Relaxed crystal structures

Tm5Co2Ag (I4/mcm), relaxed in r2SCAN:
{"group": "I4/mcm", "cell": {"a": 7.44, "c": 12.789}, "sites": [["Tm", "4c", 0, 0, 0], ["Tm", "16l", 0.1585, 0.6585, 0.1347], ["Co", "8h", 0.3624, 0.8624, 0], ["Ag", "4a", 0, 0, 0.25]]}

Tm5Co2Ag (I4/mcm), relaxed in revTPSS:
{"group": "I4/mcm", "cell": {"a": 7.339, "c": 12.809}, "sites": [["Tm", "4c", 0, 0, 0], ["Tm", "16l", 0.1605, 0.6605, 0.1351], ["Co", "8h", 0.3655, 0.8655, 0], ["Ag", "4a", 0, 0, 0.25]]}

Dy4Mg3Co2 (P2/m), relaxed in r2SCAN:
{"group": "P2/m", "cell": {"a": 7.589, "b": 3.586, "c": 8.35, "beta": 109.39}, "sites": [["Dy", "2m", 0.0946, 0, 0.7227], ["Dy", "2m", 0.3946, 0, 0.1775], ["Mg", "1b", 0, 0.5, 0], ["Mg", "2n", 0.2942, 0.5, 0.4993], ["Co", "2n", 0.353, 0.5, 0.8976]]}

Dy4Mg3Co2 (P2/m), no spin, relaxed in r2SCAN:
{"group": "P2/m", "cell": {"a": 7.522, "b": 3.675, "c": 8.148, "beta": 110.39}, "sites": [["Dy", "2m", 0.1043, 0, 0.7301], ["Dy", "2m", 0.3987, 0, 0.1805], ["Mg", "1b", 0, 0.5, 0], ["Mg", "2n", 0.2893, 0.5, 0.4971], ["Co", "2n", 0.3566, 0.5, 0.8966]]}

MgCoGa (Imma), relaxed in r2SCAN:
{"group": "Imma", "cell": {"a": 4.958, "b": 5.108, "c": 6.933}, "sites": [["Mg", "4e", 0, 0.25, 0.6158], ["Co", "4c", 0.25, 0.25, 0.25], ["Ga", "4a", 0, 0, 0]]}

MgCoGa (Cmcm), relaxed in r2SCAN:
{"group": "Cmcm", "cell": {"a": 4.966, "b": 8.6, "c": 8.201}, "sites": [["Mg", "8f", 0, 0.3383, 0.0679], ["Ga", "4a", 0, 0, 0], ["Ga", "4c", 0, 0.8164, 0.25], ["Co", "8g", 0.2522, 0.0768, 0.25]]}

MgCoGa (P4122), relaxed in r2SCAN:
{"group": "P4_122", "cell": {"a": 5.002, "c": 7.002}, "sites": [["Co", "4a", 0, 0.2303, 0], ["Ga", "4b", 0.5, 0.2216, 0], ["Mg", "4c", 0.2431, 0.2431, 0.375]]}

MgCoGa (Imma), relaxed in PBEsol:
{"group": "Imma", "cell": {"a": 4.987, "b": 5.061, "c": 6.774}, "sites": [["Mg", "4e", 0, 0.25, 0.6135], ["Co", "4c", 0.25, 0.25, 0.25], ["Ga", "4a", 0, 0, 0]]}
